Relaxed structures: F-43m GaSb(110) on Pca21 HfO2(110)

3 cells of GaSb(110) on 2 of HfO2(110), with [1-1-2] along [1-10]; the film is strained by −3.2% and −4.8% in the plane and +2.8% along its normal. The learned potential PET-MAD placed the film on the substrate, for up to three pairs of terminations. DFT then relaxed up to 6 Å on each side of the interface, with the rest of the substrate held and the rest of the film rigid, and the same atoms of each slab alone.

The strained slab of F-43m GaSb(110) alone (33 Ga and 33 Sb atoms), relaxed in r2SCAN+rVV10:
66
Lattice="0 7.2403 0 -10.0742 0 0 0 0 35.84" pbc="T T F"
Sb -5.072 0.95 6.5
Sb -1.714 3.363 6.5
Sb -8.43 5.777 6.499
Ga -2.628 1.084 7.312
Ga -9.344 3.498 7.312
Ga -5.986 5.911 7.312
Ga -5.678 1.879 8.925
Ga -2.32 4.292 8.926
Ga -9.036 6.706 8.926
Sb -8.266 1.949 9.097
Sb -4.908 4.363 9.097
Sb -1.55 6.776 9.098
Sb -4.929 0.774 11.222
Sb -1.571 3.187 11.222
Sb -8.287 5.601 11.222
Ga -2.352 0.717 11.296
Ga -9.068 3.131 11.296
Ga -5.709 5.544 11.296
Ga -5.699 1.904 13.479
Sb -8.271 1.953 13.479
Ga -2.341 4.318 13.479
Sb -4.913 4.366 13.479
Ga -9.057 6.731 13.479
Sb -1.555 6.78 13.479
Sb -4.913 0.746 15.699
Ga -2.341 0.697 15.699
Ga -9.057 3.111 15.699
Sb -1.555 3.16 15.699
Ga -5.699 5.524 15.699
Sb -8.271 5.573 15.699
Ga -5.699 1.904 17.919
Sb -8.271 1.953 17.919
Ga -2.341 4.318 17.919
Sb -4.913 4.366 17.919
Ga -9.057 6.731 17.919
Sb -1.555 6.78 17.919
Sb -4.913 0.746 20.139
Ga -2.341 0.697 20.139
Ga -9.057 3.111 20.139
Sb -1.555 3.16 20.139
Ga -5.699 5.524 20.139
Sb -8.271 5.573 20.139
Ga -5.699 1.904 22.358
Sb -8.271 1.953 22.359
Ga -2.341 4.318 22.358
Sb -4.913 4.366 22.359
Ga -9.057 6.731 22.358
Sb -1.555 6.78 22.359
Ga -2.355 0.715 24.545
Ga -9.071 3.128 24.545
Ga -5.713 5.542 24.545
Sb -4.933 0.773 24.613
Sb -1.575 3.186 24.613
Sb -8.291 5.599 24.613
Sb -8.274 1.957 26.745
Sb -4.915 4.37 26.745
Sb -1.558 6.784 26.745
Ga -5.684 1.887 26.92
Ga -2.326 4.301 26.92
Ga -9.042 6.714 26.92
Ga -2.634 1.095 28.514
Ga -9.35 3.509 28.514
Ga -5.992 5.922 28.514
Sb -5.072 0.951 29.339
Sb -1.714 3.364 29.339
Sb -8.43 5.778 29.339

The interface (33 Ga, 40 Hf, 80 O and 33 Sb atoms), relaxed in r2SCAN+rVV10:
186
Lattice="0 7.2403 0 -10.0742 0 0 0 0 56" pbc="T T F"
O -7.279 5.448 6.78
O -2.242 5.448 6.78
Hf -7.733 3.586 7.546
Hf -2.696 3.586 7.546
O -8.729 1.646 7.667
O -6.272 1.599 7.664
O -3.692 1.646 7.667
O -1.235 1.599 7.664
Hf -7.48 7.216 7.714
Hf -2.443 7.216 7.714
O -9.501 4.338 7.825
O -4.464 4.338 7.825
O -8.838 6.777 9.167
O -3.801 6.777 9.167
Hf -10.068 1.331 9.29
Hf -5.031 1.331 9.29
O -6.934 4.017 9.251
O -1.897 4.017 9.251
O -6.289 6.713 9.321
O -1.252 6.713 9.321
Hf -10.07 5.002 9.607
Hf -5.033 5.002 9.607
O -9.409 3.06 10.128
O -4.372 3.06 10.128
O -6.886 1.602 10.483
O -1.849 1.602 10.483
Hf -7.582 6.926 11.065
Hf -2.545 6.926 11.065
Hf -7.568 3.368 11.196
Hf -2.531 3.368 11.196
O -8.808 5.207 11.319
O -3.771 5.207 11.319
O -9.385 0.696 11.373
O -4.348 0.696 11.373
O -6.296 5.075 11.421
O -1.259 5.075 11.421
O -8.813 3.036 12.834
O -3.776 3.036 12.834
O -6.862 0.195 12.869
O -1.824 0.195 12.869
O -6.295 2.921 12.944
O -1.258 2.921 12.944
Hf -10.071 4.745 13.09
Hf -5.034 4.745 13.09
Hf -10.071 1.247 13.218
Hf -5.034 1.247 13.218
O -9.38 6.545 13.724
O -4.343 6.545 13.724
O -6.862 5.05 14.156
O -1.824 5.05 14.156
Hf -7.553 3.107 14.662
Hf -2.515 3.107 14.662
Hf -7.553 6.85 14.79
Hf -2.515 6.85 14.79
O -8.813 1.434 14.936
O -3.776 1.434 14.936
O -6.295 1.319 15.046
O -1.258 1.319 15.046
O -9.38 4.16 15.011
O -4.343 4.16 15.011
O -6.862 3.668 16.486
O -1.824 3.668 16.486
O -8.813 6.509 16.451
O -3.776 6.509 16.451
O -6.295 6.394 16.561
O -1.258 6.394 16.561
Hf -10.071 0.978 16.707
Hf -5.034 0.978 16.707
Hf -10.071 4.721 16.835
Hf -5.034 4.721 16.835
O -9.38 2.778 17.341
O -4.343 2.778 17.341
O -6.862 1.283 17.773
O -1.824 1.283 17.773
Hf -7.553 6.581 18.279
Hf -2.515 6.581 18.279
Hf -7.553 3.083 18.407
Hf -2.515 3.083 18.407
O -9.38 0.393 18.628
O -4.343 0.393 18.628
O -8.813 4.907 18.553
O -3.776 4.907 18.553
O -6.295 4.792 18.663
O -1.258 4.792 18.663
O -8.797 2.741 20.088
O -3.771 2.759 20.058
O -6.847 7.06 20.076
O -1.867 7.172 20.127
O -1.254 2.647 20.2
O -6.286 2.68 20.215
Hf -0.007 4.439 20.324
Hf -4.984 4.459 20.297
Hf -0.059 0.93 20.428
Hf -5.014 0.949 20.452
O -9.381 6.247 20.88
O -4.348 6.274 20.959
O -1.746 4.831 21.425
O -6.668 4.745 21.727
Hf -7.508 2.756 21.949
Hf -2.485 2.87 21.954
Hf -7.65 6.566 22.02
O -6.369 0.95 22.13
O -8.866 1.155 22.215
O -3.818 1.242 22.222
O -4.189 3.991 22.229
Hf -2.6 6.553 22.213
O -1.298 1.028 22.346
O -9.295 3.863 22.309
O -8.988 6.188 23.546
O -6.327 2.899 23.611
Hf -5.415 4.725 23.641
O -1.812 3.468 23.698
O -4.017 6.321 23.731
O -6.518 6.37 23.779
Hf -0.021 0.576 23.875
Hf -5.257 0.761 23.887
O -1.341 6.217 23.869
Hf -0.134 4.439 23.995
O -9.604 2.515 24.798
O -5.774 0.95 25.702
Sb -2.575 1.808 26.305
Ga -10.032 1.946 26.626
Sb -5.701 4.541 26.583
Sb -9.142 6.613 26.591
Ga -6.543 7.002 26.872
Ga -3.224 4.179 27.106
Ga -3.17 0.95 28.756
Sb -9.116 3.244 28.778
Ga -6.526 3.346 28.805
Ga -9.846 5.747 28.933
Sb -5.736 0.907 29.035
Sb -2.336 5.718 28.984
Sb -2.363 2.046 31.048
Ga -9.857 2.144 31.072
Sb -5.764 4.487 31.071
Ga -3.186 4.503 31.15
Sb -9.07 6.914 31.132
Ga -6.508 6.95 31.175
Sb -5.725 0.879 33.326
Ga -3.153 0.928 33.325
Sb -9.083 3.292 33.326
Ga -6.511 3.341 33.325
Sb -2.367 5.706 33.326
Ga -9.869 5.755 33.325
Ga -9.869 2.134 35.545
Sb -2.367 2.086 35.546
Sb -5.725 4.499 35.546
Ga -3.153 4.548 35.545
Sb -9.083 6.913 35.546
Ga -6.511 6.961 35.545
Sb -5.725 0.879 37.766
Ga -3.153 0.928 37.765
Sb -9.083 3.292 37.766
Ga -6.511 3.341 37.765
Sb -2.367 5.706 37.766
Ga -9.869 5.755 37.765
Ga -9.869 2.134 39.985
Sb -2.367 2.086 39.985
Sb -5.725 4.499 39.985
Ga -3.153 4.548 39.985
Sb -9.083 6.913 39.985
Ga -6.511 6.961 39.985
Sb -5.725 0.879 42.205
Ga -3.153 0.928 42.205
Sb -9.083 3.292 42.205
Ga -6.511 3.341 42.205
Sb -2.367 5.706 42.205
Ga -9.869 5.755 42.205
Ga -9.883 2.117 44.391
Ga -3.167 4.53 44.391
Ga -6.525 6.944 44.391
Sb -2.387 2.059 44.459
Sb -5.745 4.473 44.459
Sb -9.103 6.886 44.459
Sb -5.728 0.875 46.591
Sb -9.086 3.288 46.591
Sb -2.369 5.702 46.591
Ga -3.138 0.945 46.766
Ga -6.496 3.358 46.766
Ga -9.854 5.772 46.766
Ga -0.088 1.736 48.36
Ga -3.446 4.15 48.36
Ga -6.804 6.563 48.36
Sb -2.526 1.881 49.185
Sb -5.884 4.294 49.185
Sb -9.242 6.708 49.185
